Relaxed structures: CsVSe2

Films of CsVSe2 with (001) faces were cut to different thicknesses. Each has the bulk's composition, and bare surfaces. Indices refer to the conventional cell of the ordered crystal (C2/c). The in-plane lattice was held at the bulk's, and all atoms relaxed.

CsVSe2 (C2/c), spin-polarized, relaxed in r2SCAN:
{"group": "C2/c", "cell": {"a": 7.8, "b": 12.896, "c": 6.041, "beta": 112.82}, "sites": [["Cs", "4e", 0, 0.1454, 0.25], ["Se", "8f", 0.185, 0.3964, 0.0942], ["V", "4e", 0, 0.498, 0.25]]}

CsVSe2 (C2/c), spin-polarized, relaxed in PBEsol:
{"group": "C2/c", "cell": {"a": 7.559, "b": 12.648, "c": 5.724, "beta": 111.84}, "sites": [["Cs", "4e", 0, 0.149, 0.75], ["Se", "8f", 0.1893, 0.3967, 0.595], ["V", "4e", 0, 0.4991, 0.25]]}

The (001) surface of CsVSe2 (C2/c), 5.3 Å film, spin-polarized, relaxed in r2SCAN:
8
Lattice="7.5318 0.0395 0 -3.5323 6.6522 0 0 0 17.3038" pbc="T T F"
Se 3.53 2.873 6.606
Cs 1.496 6.118 7.033
V 1.692 2.006 7.581
Se -2.196 6.372 8.115
Se 0.41 3.202 9.189
V 0.054 0.915 9.723
Cs 4.249 3.495 10.271
Se 5.748 0.088 10.698

The (001) surface of CsVSe2 (C2/c), 5.3 Å film, spin-polarized, relaxed in PBEsol:
8
Lattice="7.3673 -0.0005 0 -3.4896 6.4884 0 0 0 17.3038" pbc="T T F"
Se 3.442 2.832 6.614
Cs 1.472 5.998 7.057
V 1.628 1.946 7.581
Se -2.127 6.168 8.165
Se 0.33 3.153 9.139
V 0.065 0.886 9.723
Cs 4.098 3.323 10.247
Se 5.618 0 10.69

The (001) surface of CsVSe2 (C2/c), 8.0 Å film, spin-polarized, relaxed in r2SCAN:
12
Lattice="7.5318 0.0395 0 -3.5323 6.6522 0 0 0 19.9604" pbc="T T F"
Se 3.299 2.987 6.327
Cs 1.526 6.292 7.034
V 1.512 2.132 7.4
Se -2.202 6.499 8.065
Se 0.375 3.284 9.179
V 0.535 1.023 9.98
Cs 4.231 3.355 9.98
Se 5.999 0.133 10.781
Se 1.948 0.879 11.896
V 4.021 6.33 12.56
Cs 0.363 4.346 12.926
Se 4.114 4.351 13.634

The (001) surface of CsVSe2 (C2/c), 8.0 Å film, spin-polarized, relaxed in PBEsol:
12
Lattice="7.3673 -0.0005 0 -3.4896 6.4884 0 0 0 19.9604" pbc="T T F"
Se 3.148 2.819 6.478
Cs 1.429 6.082 7.098
V 1.365 1.986 7.549
Se -2.17 6.217 8.134
Se 0.344 3.232 9.248
V 0.544 0.977 9.98
Cs 4.145 3.227 9.98
Se 5.831 0.085 10.712
Se 2.011 0.885 11.827
V 3.921 6.264 12.412
Cs 0.345 4.268 12.863
Se 4.032 4.299 13.483

The (001) surface of CsVSe2 (C2/c), 10.6 Å film, spin-polarized, relaxed in r2SCAN:
16
Lattice="7.5318 0.0395 0 -3.5323 6.6522 0 0 0 22.6169" pbc="T T F"
Se 3.501 2.895 6.286
Cs 1.688 6.213 6.936
V 1.702 2.038 7.341
Se -2.052 6.41 8.015
Se 0.528 3.249 9.06
V 0.679 0.997 9.912
Cs 4.345 3.403 9.911
Se 6.12 0.183 10.731
Se 2.032 0.893 11.886
V 7.473 0.079 12.705
Cs 0.274 4.326 12.706
Se 4.091 4.479 13.557
Se 6.671 1.319 14.602
V 2.917 5.69 15.276
Cs 2.931 1.515 15.681
Se 1.118 4.833 16.331

The (001) surface of CsVSe2 (C2/c), 10.6 Å film, spin-polarized, relaxed in PBEsol:
16
Lattice="7.3673 -0.0005 0 -3.4896 6.4884 0 0 0 22.6169" pbc="T T F"
Se 3.454 2.735 6.423
Cs 1.756 6.002 7.057
V 1.696 1.853 7.497
Se -1.837 6.128 8.312
Se 0.457 3.08 9.103
V 0.686 0.923 10.035
Cs 4.231 3.155 10.011
Se 5.958 0.011 10.642
Se 2.01 0.994 11.975
V 7.282 0.082 12.582
Cs 0.247 4.337 12.606
Se 4.022 4.413 13.514
Se 6.315 1.365 14.305
V 2.782 5.64 15.12
Cs 2.722 1.491 15.56
Se 1.024 4.758 16.194
